Relaxed structures from a DFT study of these cases:
- HfCl4 adsorbed on a full inhibitor layer of bis(dimethylamino)dimethylsilane (bound by SiMe2(NMe2)2 + H* → SiC4H12N* + C2H7N; 1.4 per nm²) on Cu2O(100) with 5.6 bridging OH per nm² (a model of copper's native oxide)
- the reaction O-H* + HfCl4 → O-HfCl3* + HCl at a full inhibitor layer of bis(dimethylamino)dimethylsilane (bound by SiMe2(NMe2)2 + H* → SiC4H12N* + C2H7N; 1.4 per nm²) on Cu2O(100) with 5.6 bridging OH per nm² (a model of copper's native oxide)
- the reaction O-[C4H12NSi]* + HfCl4 → O-HfCl3* + [C4H12NSi]Cl at a full inhibitor layer of bis(dimethylamino)dimethylsilane (bound by SiMe2(NMe2)2 + H* → SiC4H12N* + C2H7N; 1.4 per nm²) on Cu2O(100) with 5.6 bridging OH per nm² (a model of copper's native oxide)
- the reaction HfCl4 → HfCl3* + Cl* at a full inhibitor layer of bis(dimethylamino)dimethylsilane (bound by SiMe2(NMe2)2 + H* → SiC4H12N* + C2H7N; 1.4 per nm²) on Cu2O(100) with 5.6 bridging OH per nm² (a model of copper's native oxide)
- HfCl4 adsorbed on a full inhibitor layer of bis(dimethylamino)dimethylsilane (bound by SiMe2(NMe2)2 + H* → SiC4H12N* + C2H7N; 1.4 per nm²), less one molecule per cell, on Cu2O(100) with 5.6 bridging OH per nm² (a model of copper's native oxide)
- the reaction HfCl4 → HfCl3* + Cl* at a full inhibitor layer of bis(dimethylamino)dimethylsilane (bound by SiMe2(NMe2)2 + H* → SiC4H12N* + C2H7N; 1.4 per nm²), less one molecule per cell, on Cu2O(100) with 5.6 bridging OH per nm² (a model of copper's native oxide)
- the reaction O-H* + HfCl4 → O-HfCl3* + HCl at a full inhibitor layer of bis(dimethylamino)dimethylsilane (bound by SiMe2(NMe2)2 + H* → SiC4H12N* + C2H7N; 1.4 per nm²), less one molecule per cell, on Cu2O(100) with 5.6 bridging OH per nm² (a model of copper's native oxide)
- the reaction O-[C4H12NSi]* + HfCl4 → O-HfCl3* + [C4H12NSi]Cl at a full inhibitor layer of bis(dimethylamino)dimethylsilane (bound by SiMe2(NMe2)2 + H* → SiC4H12N* + C2H7N; 1.4 per nm²), less one molecule per cell, on Cu2O(100) with 5.6 bridging OH per nm² (a model of copper's native oxide)

They can include metastable forms and reference structures, such as a clean host or a free molecule. Learned potentials proposed many of the starting structures, and made any amorphous part.

A slab (C4Cu64H27NO40Si), relaxed in r2SCAN+rVV10 with the first 56 atoms held:
137
Lattice="11.9648 0 0 0 11.9648 0 0 0 27.5" pbc="T T F"
H 2.984 0.804 6.008
H 8.967 0.816 6.012
H 5.975 3.802 6.002
H 11.955 3.81 6.005
H 2.991 6.791 6.003
H 8.97 6.787 6
H 5.982 9.79 6.003
H 11.963 9.783 6.015
O 5.976 2.989 6.521
O 11.957 2.994 6.521
O 2.989 5.976 6.522
O 8.971 5.975 6.521
O 5.98 8.975 6.521
O 11.962 8.967 6.53
O 2.984 11.954 6.526
O 8.966 11.963 6.525
Cu 1.565 0.014 7.71
Cu 4.402 0.014 7.711
Cu 7.549 0.019 7.711
Cu 10.384 0.017 7.71
Cu 1.411 3.013 7.706
Cu 4.558 3.011 7.706
Cu 7.394 3.013 7.707
Cu 10.54 3.014 7.707
Cu 1.57 6.001 7.706
Cu 4.406 5.999 7.708
Cu 7.552 5.999 7.706
Cu 10.388 6.001 7.708
Cu 1.416 8.988 7.714
Cu 4.563 8.997 7.706
Cu 7.397 8.995 7.708
Cu 10.542 8.988 7.713
O 5.975 0.001 8.656
O 2.984 2.989 8.651
O 8.967 2.991 8.653
O 5.98 5.982 8.652
O 11.962 5.983 8.652
O 2.992 8.972 8.655
O 8.968 8.971 8.656
O 11.957 11.963 8.655
Cu 2.983 1.487 9.713
Cu 5.978 1.505 9.71
Cu 8.969 1.488 9.714
Cu 11.959 1.503 9.708
Cu 2.985 4.491 9.708
Cu 5.98 4.481 9.716
Cu 8.97 4.493 9.71
Cu 11.96 4.482 9.714
Cu 2.989 7.469 9.715
Cu 5.978 7.486 9.708
Cu 8.969 7.469 9.718
Cu 11.961 7.485 9.71
Cu 2.986 10.476 9.71
Cu 5.977 10.463 9.717
Cu 8.969 10.476 9.71
Cu 11.958 10.46 9.715
O 8.969 0 10.791
O 6.014 2.99 10.796
O 11.959 2.986 10.787
O 3.028 5.977 10.782
O 8.967 5.98 10.79
O 0.001 8.969 10.79
O 5.927 8.971 10.789
O 2.958 11.961 10.792
Cu 7.462 0.009 11.848
Cu 1.496 2.96 11.85
Cu 1.54 5.939 11.847
Cu 10.481 5.944 11.831
Cu 7.435 8.974 11.833
Cu 10.456 8.963 11.837
Cu 4.518 2.971 11.862
Cu 7.505 3.031 11.88
Cu 10.486 3.007 11.889
Cu 4.514 5.971 11.861
Cu 7.49 5.988 11.88
Cu 1.47 8.947 11.892
Cu 4.45 8.967 11.885
Cu 1.476 11.934 11.883
Cu 4.451 11.96 11.864
Cu 10.453 11.953 11.876
O 5.959 0.009 12.916
O 3.005 2.95 12.906
O 0.03 5.888 12.875
O 5.996 5.98 12.948
O 8.942 8.993 12.878
O 8.998 3.078 12.966
O 2.96 8.954 12.966
O 11.944 11.906 12.953
Cu 8.975 7.431 13.847
Cu 11.878 7.481 13.774
Cu 8.916 10.57 13.823
Cu 2.999 1.39 13.875
Cu 0.032 1.514 13.894
Cu 8.958 1.48 13.865
Cu 6.026 1.576 13.876
Cu 0.06 4.333 13.853
Cu 6.019 4.398 13.879
Cu 3.091 4.518 13.858
Cu 9.095 4.632 13.949
Cu 3.082 7.372 13.887
Cu 6.006 7.569 13.872
Cu 11.868 10.332 13.895
Cu 6.007 10.406 13.875
Cu 2.975 10.526 13.91
O 8.929 0.03 15.009
O 3.152 5.933 15.049
O 11.766 8.858 14.99
O 0.078 2.937 15.069
O 6.045 2.985 15.077
O 9.055 6.072 15.089
O 6.006 8.989 15.064
O 2.95 11.954 15.083
H 8.099 0.033 15.502
H 0.925 2.923 15.534
H 6.892 3.011 15.54
H 4.005 5.93 15.503
H 6.842 8.964 15.546
H 9.869 6.263 15.614
H 3.756 11.949 15.613
H 0.993 6.32 16.045
Si 11.504 8.673 16.601
H 11.924 5.038 16.685
H 9.125 9.323 16.669
H 10.178 10.725 16.82
C 0.308 6.062 16.856
N 11.133 6.979 16.895
H 1.951 8.594 17.113
C 10.044 9.689 17.139
H 1.327 10.234 17.259
C 1.103 9.185 17.471
H 0.881 6.075 17.795
H 9.956 5.597 17.948
C 10.253 6.648 18.016
H 9.348 7.251 17.984
H 9.904 9.676 18.222
H 1.039 9.063 18.556
H 10.74 6.792 18.992

A slab (C4Cl4Cu64H27HfNO40Si), relaxed in r2SCAN+rVV10 with the first 56 atoms held:
142
Lattice="11.9648 0 0 0 11.9648 0 0 0 27.5" pbc="T T F"
H 2.984 0.804 6.008
H 8.967 0.816 6.012
H 5.975 3.802 6.002
H 11.955 3.81 6.005
H 2.991 6.791 6.003
H 8.97 6.787 6
H 5.982 9.79 6.003
H 11.963 9.783 6.015
O 5.976 2.989 6.521
O 11.957 2.994 6.521
O 2.989 5.976 6.522
O 8.971 5.975 6.521
O 5.98 8.975 6.521
O 11.962 8.967 6.53
O 2.984 11.954 6.526
O 8.966 11.963 6.525
Cu 1.565 0.014 7.71
Cu 4.402 0.014 7.711
Cu 7.549 0.019 7.711
Cu 10.384 0.017 7.71
Cu 1.411 3.013 7.706
Cu 4.558 3.011 7.706
Cu 7.394 3.013 7.707
Cu 10.54 3.014 7.707
Cu 1.57 6.001 7.706
Cu 4.406 5.999 7.708
Cu 7.552 5.999 7.706
Cu 10.388 6.001 7.708
Cu 1.416 8.988 7.714
Cu 4.563 8.997 7.706
Cu 7.397 8.995 7.708
Cu 10.542 8.988 7.713
O 5.975 0.001 8.656
O 2.984 2.989 8.651
O 8.967 2.991 8.653
O 5.98 5.982 8.652
O 11.962 5.983 8.652
O 2.992 8.972 8.655
O 8.968 8.971 8.656
O 11.957 11.963 8.655
Cu 2.983 1.487 9.713
Cu 5.978 1.505 9.71
Cu 8.969 1.488 9.714
Cu 11.959 1.503 9.708
Cu 2.985 4.491 9.708
Cu 5.98 4.481 9.716
Cu 8.97 4.493 9.71
Cu 11.96 4.482 9.714
Cu 2.989 7.469 9.715
Cu 5.978 7.486 9.708
Cu 8.969 7.469 9.718
Cu 11.961 7.485 9.71
Cu 2.986 10.476 9.71
Cu 5.977 10.463 9.717
Cu 8.969 10.476 9.71
Cu 11.958 10.46 9.715
O 2.98 0.003 10.798
O 8.987 0.003 10.793
O -0.001 2.986 10.788
O 5.975 2.992 10.791
O 3.078 5.974 10.784
O 8.934 5.975 10.789
O 5.936 8.971 10.783
O 11.913 8.967 10.787
Cu 10.452 2.987 11.844
Cu 10.459 5.941 11.822
Cu 1.555 5.954 11.802
Cu 10.41 8.964 11.85
Cu 7.477 11.949 11.849
Cu 1.506 2.962 11.851
Cu 4.551 2.985 11.942
Cu 4.554 6.033 11.887
Cu 7.462 6.039 11.89
Cu 1.424 8.989 11.877
Cu 4.444 9.007 11.861
Cu 7.417 8.991 11.868
Cu 1.494 11.921 11.893
Cu 4.486 11.938 11.867
Cu 10.471 11.945 11.889
Cu 7.377 3.005 11.974
O 0.039 5.903 12.821
O 5.991 0 12.915
O 3.006 2.946 12.916
O 8.954 3.068 12.908
O 2.935 9.048 12.91
O 8.917 8.991 12.921
O 6.01 6.059 12.997
O 11.963 11.859 12.968
Cu 5.858 1.78 13.713
Cu 5.833 4.228 13.675
Cu 8.966 1.496 13.843
Cu 0.032 4.346 13.796
Cu 9.188 4.645 13.844
Cu 2.961 7.476 13.837
Cu 11.825 7.47 13.761
Cu 3.03 1.394 13.903
Cu 0.058 1.483 13.877
Cu 3.137 4.52 13.86
Cu 8.863 7.409 13.856
Cu 5.893 7.637 13.914
Cu 11.777 10.29 13.916
Cu 5.923 10.409 13.881
Cu 2.994 10.563 13.934
Cu 8.898 10.569 13.864
O 2.898 6.003 14.917
O 8.978 0.062 14.992
O 0.069 2.945 14.993
O 11.582 8.809 14.996
O 2.934 0.004 15.111
O 8.902 6.011 15.075
O 5.71 9.041 15.1
H 0.882 2.966 15.519
O 6.745 4.42 15.457
H 7.435 5.134 15.461
H 8.201 0.132 15.564
H 3.704 0.036 15.695
H 3.507 6.07 15.672
H 9.654 6.276 15.688
H 6.397 9.012 15.775
Cl 6.035 1.436 15.976
H 0.647 6.119 16.004
Si 11.348 8.582 16.61
Cl 3.216 3.135 16.699
H 11.511 4.912 16.689
H 9.033 9.436 16.733
C 11.924 5.917 16.83
Hf 5.529 3.782 16.855
N 10.836 6.905 16.862
H 10.21 10.732 16.905
H 1.795 8.284 17.048
C 9.989 9.702 17.196
H 1.299 9.953 17.319
Cl 4.945 6.046 17.397
C 1.001 8.911 17.465
H 0.545 5.918 17.759
H 9.609 5.613 17.982
C 9.965 6.647 18.017
H 9.095 7.302 17.994
H 9.864 9.674 18.28
H 0.954 8.722 18.54
Cl 6.647 3.329 18.84
H 10.484 6.785 18.976

A slab (C4Cl4Cu64H27HfNO40Si), relaxed in r2SCAN+rVV10 with the first 56 atoms held:
142
Lattice="11.9648 0 0 0 11.9648 0 0 0 27.5" pbc="T T F"
H 2.984 0.804 6.008
H 8.967 0.816 6.012
H 5.975 3.802 6.002
H 11.955 3.81 6.005
H 2.991 6.791 6.003
H 8.97 6.787 6
H 5.982 9.79 6.003
H 11.963 9.783 6.015
O 5.976 2.989 6.521
O 11.957 2.994 6.521
O 2.989 5.976 6.522
O 8.971 5.975 6.521
O 5.98 8.975 6.521
O 11.962 8.967 6.53
O 2.984 11.954 6.526
O 8.966 11.963 6.525
Cu 1.565 0.014 7.71
Cu 4.402 0.014 7.711
Cu 7.549 0.019 7.711
Cu 10.384 0.017 7.71
Cu 1.411 3.013 7.706
Cu 4.558 3.011 7.706
Cu 7.394 3.013 7.707
Cu 10.54 3.014 7.707
Cu 1.57 6.001 7.706
Cu 4.406 5.999 7.708
Cu 7.552 5.999 7.706
Cu 10.388 6.001 7.708
Cu 1.416 8.988 7.714
Cu 4.563 8.997 7.706
Cu 7.397 8.995 7.708
Cu 10.542 8.988 7.713
O 5.975 0.001 8.656
O 2.984 2.989 8.651
O 8.967 2.991 8.653
O 5.98 5.982 8.652
O 11.962 5.983 8.652
O 2.992 8.972 8.655
O 8.968 8.971 8.656
O 11.957 11.963 8.655
Cu 2.983 1.487 9.713
Cu 5.978 1.505 9.71
Cu 8.969 1.488 9.714
Cu 11.959 1.503 9.708
Cu 2.985 4.491 9.708
Cu 5.98 4.481 9.716
Cu 8.97 4.493 9.71
Cu 11.96 4.482 9.714
Cu 2.989 7.469 9.715
Cu 5.978 7.486 9.708
Cu 8.969 7.469 9.718
Cu 11.961 7.485 9.71
Cu 2.986 10.476 9.71
Cu 5.977 10.463 9.717
Cu 8.969 10.476 9.71
Cu 11.958 10.46 9.715
O 2.961 0.003 10.8
O 8.991 0.004 10.794
O 0.025 2.985 10.789
O 5.982 2.991 10.79
O 3.063 5.974 10.786
O 8.93 5.975 10.791
O 5.94 8.971 10.785
O 11.908 8.968 10.789
Cu 10.478 2.994 11.84
Cu 1.544 5.963 11.81
Cu 10.454 5.952 11.825
Cu 7.474 11.951 11.841
Cu 1.529 2.975 11.858
Cu 4.566 2.989 11.948
Cu 4.539 6.036 11.89
Cu 7.456 6.042 11.894
Cu 1.419 8.993 11.879
Cu 4.445 9.011 11.858
Cu 7.419 8.995 11.874
Cu 10.411 8.968 11.861
Cu 1.481 11.92 11.904
Cu 4.47 11.943 11.865
Cu 10.47 11.943 11.897
Cu 7.393 3.02 11.962
O 0.029 5.921 12.832
O 5.982 0.01 12.902
O 3.027 2.963 12.929
O 8.974 3.092 12.892
O 8.916 9 12.933
O 2.934 9.058 12.906
O 5.998 6.062 12.996
O 11.953 11.856 12.987
Cu 5.92 1.79 13.707
Cu 5.867 4.227 13.672
Cu 8.915 1.529 13.837
Cu 0.043 4.36 13.801
Cu 9.149 4.662 13.849
Cu 2.946 7.491 13.843
Cu 11.806 7.482 13.782
Cu 3.023 1.405 13.908
Cu 0.063 1.486 13.887
Cu 3.122 4.541 13.871
Cu 8.832 7.418 13.867
Cu 5.882 7.641 13.914
Cu 11.76 10.292 13.945
Cu 5.909 10.423 13.874
Cu 2.992 10.571 13.935
Cu 8.862 10.587 13.863
O 2.869 6.023 14.929
O 8.908 0.091 14.979
O 0.077 2.954 14.992
O 11.567 8.812 15.031
O 2.919 0.012 15.112
O 8.857 6.019 15.086
O 5.691 9.052 15.09
H 8.125 0.156 15.543
H 0.888 2.975 15.521
O 6.739 4.416 15.473
H 7.42 5.141 15.477
H 3.684 0.047 15.701
H 3.477 6.09 15.683
H 9.612 6.277 15.701
H 6.369 9.028 15.775
Cl 5.992 1.452 15.982
H 0.632 6.182 16.016
Si 11.231 8.59 16.627
H 8.868 9.306 16.609
Cl 3.196 3.17 16.725
H 11.538 4.93 16.683
C 11.91 5.948 16.834
H 9.955 10.674 16.825
Hf 5.512 3.803 16.872
N 10.784 6.893 16.866
C 9.778 9.637 17.119
H 1.649 8.416 17.241
Cl 4.971 6.083 17.38
H 1.058 10.062 17.445
C 0.799 9.01 17.588
H 0.522 5.966 17.769
H 9.616 5.552 17.991
C 9.923 6.602 18.023
H 9.024 7.215 17.995
H 9.595 9.614 18.195
H 0.683 8.836 18.661
Cl 6.617 3.339 18.861
H 10.435 6.767 18.981

A slab (C4Cu64H27NO40Si), relaxed in r2SCAN+rVV10 with the first 56 atoms held:
137
Lattice="11.9648 0 0 0 11.9648 0 0 0 27.5" pbc="T T F"
H 2.984 0.804 6.008
H 8.967 0.816 6.012
H 5.975 3.802 6.002
H 11.955 3.81 6.005
H 2.991 6.791 6.003
H 8.97 6.787 6
H 5.982 9.79 6.003
H 11.963 9.783 6.015
O 5.976 2.989 6.521
O 11.957 2.994 6.521
O 2.989 5.976 6.522
O 8.971 5.975 6.521
O 5.98 8.975 6.521
O 11.962 8.967 6.53
O 2.984 11.954 6.526
O 8.966 11.963 6.525
Cu 1.565 0.014 7.71
Cu 4.402 0.014 7.711
Cu 7.549 0.019 7.711
Cu 10.384 0.017 7.71
Cu 1.411 3.013 7.706
Cu 4.558 3.011 7.706
Cu 7.394 3.013 7.707
Cu 10.54 3.014 7.707
Cu 1.57 6.001 7.706
Cu 4.406 5.999 7.708
Cu 7.552 5.999 7.706
Cu 10.388 6.001 7.708
Cu 1.416 8.988 7.714
Cu 4.563 8.997 7.706
Cu 7.397 8.995 7.708
Cu 10.542 8.988 7.713
O 5.975 0.001 8.656
O 2.984 2.989 8.651
O 8.967 2.991 8.653
O 5.98 5.982 8.652
O 11.962 5.983 8.652
O 2.992 8.972 8.655
O 8.968 8.971 8.656
O 11.957 11.963 8.655
Cu 2.983 1.487 9.713
Cu 5.978 1.505 9.71
Cu 8.969 1.488 9.714
Cu 11.959 1.503 9.708
Cu 2.985 4.491 9.708
Cu 5.98 4.481 9.716
Cu 8.97 4.493 9.71
Cu 11.96 4.482 9.714
Cu 2.989 7.469 9.715
Cu 5.978 7.486 9.708
Cu 8.969 7.469 9.718
Cu 11.961 7.485 9.71
Cu 2.986 10.476 9.71
Cu 5.977 10.463 9.717
Cu 8.969 10.476 9.71
Cu 11.958 10.46 9.715
O 5.978 2.99 10.789
O 11.959 2.987 10.785
O 3.016 5.978 10.787
O 8.953 5.979 10.788
O 5.95 8.971 10.793
O 11.938 8.969 10.793
O 2.99 11.962 10.791
O 9.008 11.962 10.791
Cu 10.457 5.935 11.842
Cu 4.499 11.96 11.845
Cu 1.488 2.989 11.851
Cu 4.49 3.003 11.864
Cu 7.474 2.979 11.853
Cu 10.474 2.978 11.864
Cu 1.522 5.944 11.85
Cu 4.503 5.98 11.87
Cu 7.477 5.984 11.879
Cu 1.458 8.953 11.873
Cu 4.452 8.965 11.866
Cu 7.439 8.974 11.871
Cu 10.435 8.96 11.858
Cu 1.516 11.955 11.887
Cu 7.518 11.955 11.865
Cu 10.499 11.956 11.874
O 2.985 3.025 12.916
O 8.971 2.981 12.917
O 0.007 5.879 12.88
O 2.951 8.962 12.941
O 8.938 8.974 12.931
O 6.005 11.96 12.906
O 5.989 5.984 12.956
O 0.026 11.947 12.96
Cu 3.067 1.451 13.85
Cu 11.883 7.469 13.784
Cu 9.025 1.416 13.87
Cu 0.051 1.55 13.915
Cu 6.025 1.563 13.862
Cu 0.035 4.348 13.889
Cu 6.027 4.4 13.885
Cu 8.955 4.548 13.869
Cu 3.045 4.583 13.884
Cu 3.053 7.397 13.897
Cu 8.962 7.39 13.865
Cu 5.965 7.565 13.892
Cu 5.97 10.398 13.872
Cu 11.912 10.363 13.887
Cu 3.066 10.551 13.862
Cu 9.025 10.55 13.876
O 3.123 0.03 15.024
O 8.907 5.966 15.049
O 11.846 8.877 14.959
O 9.069 0.009 15.064
O 0.028 2.961 15.109
O 6.008 2.971 15.06
O 3.093 5.983 15.094
O 5.982 8.99 15.07
H 9.929 0.031 15.505
H 3.969 0.05 15.492
H 3.948 5.957 15.543
H 0.847 2.974 15.621
H 6.822 2.967 15.578
H 9.704 5.955 15.593
H 5.161 8.997 15.579
H 1.175 6.662 16.541
H 2.782 9.885 16.487
H 0.946 11.752 16.49
Si 11.736 8.726 16.608
H 9.305 8.358 16.665
H 11.443 6.268 16.756
H 9.629 10.069 16.82
C 0.258 6.978 17.046
C 9.984 9.083 17.127
C 2.273 9.53 17.4
N 0.85 9.817 17.39
C 0.572 11.243 17.393
H 2.445 8.457 17.489
H 11.462 11.418 17.476
H 0.401 6.868 18.124
H 9.869 9.005 18.21
H 2.752 10.021 18.255
H 1.048 11.719 18.258

A slab (C4Cl4Cu64H27HfNO40Si), relaxed in r2SCAN+rVV10 with the first 56 atoms held:
142
Lattice="11.9648 0 0 0 11.9648 0 0 0 27.5" pbc="T T F"
H 2.984 0.804 6.008
H 8.967 0.816 6.012
H 5.975 3.802 6.002
H 11.955 3.81 6.005
H 2.991 6.791 6.003
H 8.97 6.787 6
H 5.982 9.79 6.003
H 11.963 9.783 6.015
O 5.976 2.989 6.521
O 11.957 2.994 6.521
O 2.989 5.976 6.522
O 8.971 5.975 6.521
O 5.98 8.975 6.521
O 11.962 8.967 6.53
O 2.984 11.954 6.526
O 8.966 11.963 6.525
Cu 1.565 0.014 7.71
Cu 4.402 0.014 7.711
Cu 7.549 0.019 7.711
Cu 10.384 0.017 7.71
Cu 1.411 3.013 7.706
Cu 4.558 3.011 7.706
Cu 7.394 3.013 7.707
Cu 10.54 3.014 7.707
Cu 1.57 6.001 7.706
Cu 4.406 5.999 7.708
Cu 7.552 5.999 7.706
Cu 10.388 6.001 7.708
Cu 1.416 8.988 7.714
Cu 4.563 8.997 7.706
Cu 7.397 8.995 7.708
Cu 10.542 8.988 7.713
O 5.975 0.001 8.656
O 2.984 2.989 8.651
O 8.967 2.991 8.653
O 5.98 5.982 8.652
O 11.962 5.983 8.652
O 2.992 8.972 8.655
O 8.968 8.971 8.656
O 11.957 11.963 8.655
Cu 2.983 1.487 9.713
Cu 5.978 1.505 9.71
Cu 8.969 1.488 9.714
Cu 11.959 1.503 9.708
Cu 2.985 4.491 9.708
Cu 5.98 4.481 9.716
Cu 8.97 4.493 9.71
Cu 11.96 4.482 9.714
Cu 2.989 7.469 9.715
Cu 5.978 7.486 9.708
Cu 8.969 7.469 9.718
Cu 11.961 7.485 9.71
Cu 2.986 10.476 9.71
Cu 5.977 10.463 9.717
Cu 8.969 10.476 9.71
Cu 11.958 10.46 9.715
O 0.04 2.994 10.787
O 5.919 2.99 10.793
O 2.918 5.97 10.793
O 9.013 5.978 10.798
O 0.016 8.974 10.796
O 6.061 8.972 10.781
O 2.987 11.959 10.791
O 8.896 11.962 10.783
Cu 7.435 2.985 11.834
Cu 10.489 2.994 11.822
Cu 7.492 5.946 11.843
Cu 1.544 8.941 11.825
Cu 4.559 8.902 11.825
Cu 1.483 11.937 11.847
Cu 10.404 11.959 11.828
Cu 1.505 2.926 11.902
Cu 4.455 2.911 11.908
Cu 4.423 5.938 11.852
Cu 1.448 6.042 11.909
Cu 10.478 6.067 11.923
Cu 7.546 8.96 11.867
Cu 10.527 8.986 11.92
Cu 4.434 11.946 11.92
Cu 7.416 11.96 11.879
O 8.968 2.981 12.847
O 5.958 5.914 12.864
O 3.06 8.873 12.866
O 11.917 11.963 12.859
O 5.934 0.002 12.974
O 2.979 2.765 13.002
O 11.951 6.196 13.033
O 9.021 8.956 12.966
Cu 3.124 10.535 13.702
Cu 8.916 1.433 13.831
Cu 11.883 1.577 13.816
Cu 8.937 4.531 13.824
Cu 8.882 7.339 13.84
Cu 6.059 7.476 13.825
Cu 0.154 10.369 13.771
Cu 2.736 1.14 13.87
Cu 6.001 1.571 13.918
Cu 2.919 4.368 13.889
Cu 5.955 4.374 13.862
Cu 11.951 4.548 13.851
Cu 2.979 7.306 13.853
Cu 6.03 10.369 13.875
Cu 8.907 10.554 13.863
Cu 0.314 7.765 13.975
O 11.775 3.057 14.921
O 8.823 0.027 15.01
O 2.766 5.838 14.974
O 8.867 5.92 15.038
O 6.187 8.908 14.978
O 5.918 2.992 15.088
O 0.587 9.184 15.13
O 2.742 11.698 15.209
H 9.702 5.917 15.522
H 9.62 0.024 15.567
H 0.467 3 15.624
H 6.705 3.012 15.646
H 5.436 8.891 15.595
H 3.413 5.88 15.687
H 3.477 11.917 15.81
H 10.141 9.006 15.884
H 11.924 6.572 16.1
Hf 1.531 10.347 16.408
Cl 11.685 0.036 16.504
Cl 3.364 8.685 16.47
H 8.671 8.272 16.561
C 9.606 8.781 16.812
H 10.958 5.416 17.061
C 11.585 6.312 17.111
H 9.368 9.736 17.286
H 0.521 6.055 17.672
Si 10.687 7.74 17.885
Cl 2.717 11.51 18.218
Cl 0.386 9.083 18.422
H 8.415 8.743 19.221
N 9.934 7.291 19.332
H 11.307 5.752 19.754
C 8.889 8.091 19.953
C 10.541 6.344 20.255
H 8.117 7.435 20.367
H 9.783 5.657 20.644
H 9.282 8.711 20.768
H 11.007 6.855 21.107

A slab (Cl3Cu64H15HfO40), relaxed in r2SCAN+rVV10 with the first 56 atoms held:
123
Lattice="11.9648 0 0 0 11.9648 0 0 0 27.5" pbc="T T F"
H 2.984 0.804 6.008
H 8.967 0.816 6.012
H 5.975 3.802 6.002
H 11.955 3.81 6.005
H 2.991 6.791 6.003
H 8.97 6.787 6
H 5.982 9.79 6.003
H 11.963 9.783 6.015
O 5.976 2.989 6.521
O 11.957 2.994 6.521
O 2.989 5.976 6.522
O 8.971 5.975 6.521
O 5.98 8.975 6.521
O 11.962 8.967 6.53
O 2.984 11.954 6.526
O 8.966 11.963 6.525
Cu 1.565 0.014 7.71
Cu 4.402 0.014 7.711
Cu 7.549 0.019 7.711
Cu 10.384 0.017 7.71
Cu 1.411 3.013 7.706
Cu 4.558 3.011 7.706
Cu 7.394 3.013 7.707
Cu 10.54 3.014 7.707
Cu 1.57 6.001 7.706
Cu 4.406 5.999 7.708
Cu 7.552 5.999 7.706
Cu 10.388 6.001 7.708
Cu 1.416 8.988 7.714
Cu 4.563 8.997 7.706
Cu 7.397 8.995 7.708
Cu 10.542 8.988 7.713
O 5.975 0.001 8.656
O 2.984 2.989 8.651
O 8.967 2.991 8.653
O 5.98 5.982 8.652
O 11.962 5.983 8.652
O 2.992 8.972 8.655
O 8.968 8.971 8.656
O 11.957 11.963 8.655
Cu 2.983 1.487 9.713
Cu 5.978 1.505 9.71
Cu 8.969 1.488 9.714
Cu 11.959 1.503 9.708
Cu 2.985 4.491 9.708
Cu 5.98 4.481 9.716
Cu 8.97 4.493 9.71
Cu 11.96 4.482 9.714
Cu 2.989 7.469 9.715
Cu 5.978 7.486 9.708
Cu 8.969 7.469 9.718
Cu 11.961 7.485 9.71
Cu 2.986 10.476 9.71
Cu 5.977 10.463 9.717
Cu 8.969 10.476 9.71
Cu 11.958 10.46 9.715
O 0.049 2.994 10.791
O 5.904 2.989 10.799
O 2.96 5.971 10.787
O 8.99 5.978 10.794
O 0.002 8.973 10.791
O 6.061 8.972 10.782
O 2.991 11.96 10.79
O 8.904 11.961 10.784
Cu 10.419 0.021 11.817
Cu 7.425 2.991 11.837
Cu 10.487 3.008 11.819
Cu 1.535 8.938 11.807
Cu 4.557 8.93 11.825
Cu 1.497 0.012 11.856
Cu 7.425 0.012 11.879
Cu 1.506 2.932 11.924
Cu 4.446 2.912 11.932
Cu 4.456 5.93 11.852
Cu 7.485 5.942 11.853
Cu 1.482 6.008 11.878
Cu 10.467 6.03 11.893
Cu 7.545 8.96 11.873
Cu 10.511 8.975 11.912
Cu 4.435 11.954 11.922
O 8.964 3.008 12.846
O 11.927 0.044 12.859
O 5.968 5.905 12.893
O 3.047 8.913 12.855
O 5.94 0.024 12.969
O 2.972 2.784 13.042
O 0.001 6.127 12.965
O 9.018 8.948 12.976
Cu 0.085 10.354 13.681
Cu 2.946 10.589 13.661
Cu 8.99 1.456 13.829
Cu 11.866 1.615 13.834
Cu 8.973 4.547 13.849
Cu 3.028 7.344 13.824
Cu 6.063 7.481 13.826
Cu 6.022 1.579 13.935
Cu 2.963 4.41 13.9
Cu 5.984 4.366 13.892
Cu 11.924 4.539 13.873
Cu 8.951 7.371 13.916
Cu 0.231 7.682 13.923
Cu 6.077 10.393 13.856
Cu 9.013 10.539 13.889
Cu 2.753 1.205 13.991
O 6.24 8.927 14.945
O 8.961 0.038 14.998
O 11.713 3.079 14.96
O 2.888 5.906 14.975
O 0.47 9.123 15.038
O 5.958 2.986 15.12
O 8.881 5.931 15.065
O 2.728 11.715 15.248
H 9.734 0.058 15.583
H 3.577 5.922 15.649
H 5.532 8.943 15.606
H 0.378 3.022 15.687
H 6.75 3.007 15.67
H 9.636 5.924 15.666
H 3.6 11.666 15.669
Hf 1.343 10.223 16.317
Cl 11.949 0.252 16.506
Cl 3.547 9.258 16.708
Cl 0.535 9.323 18.32
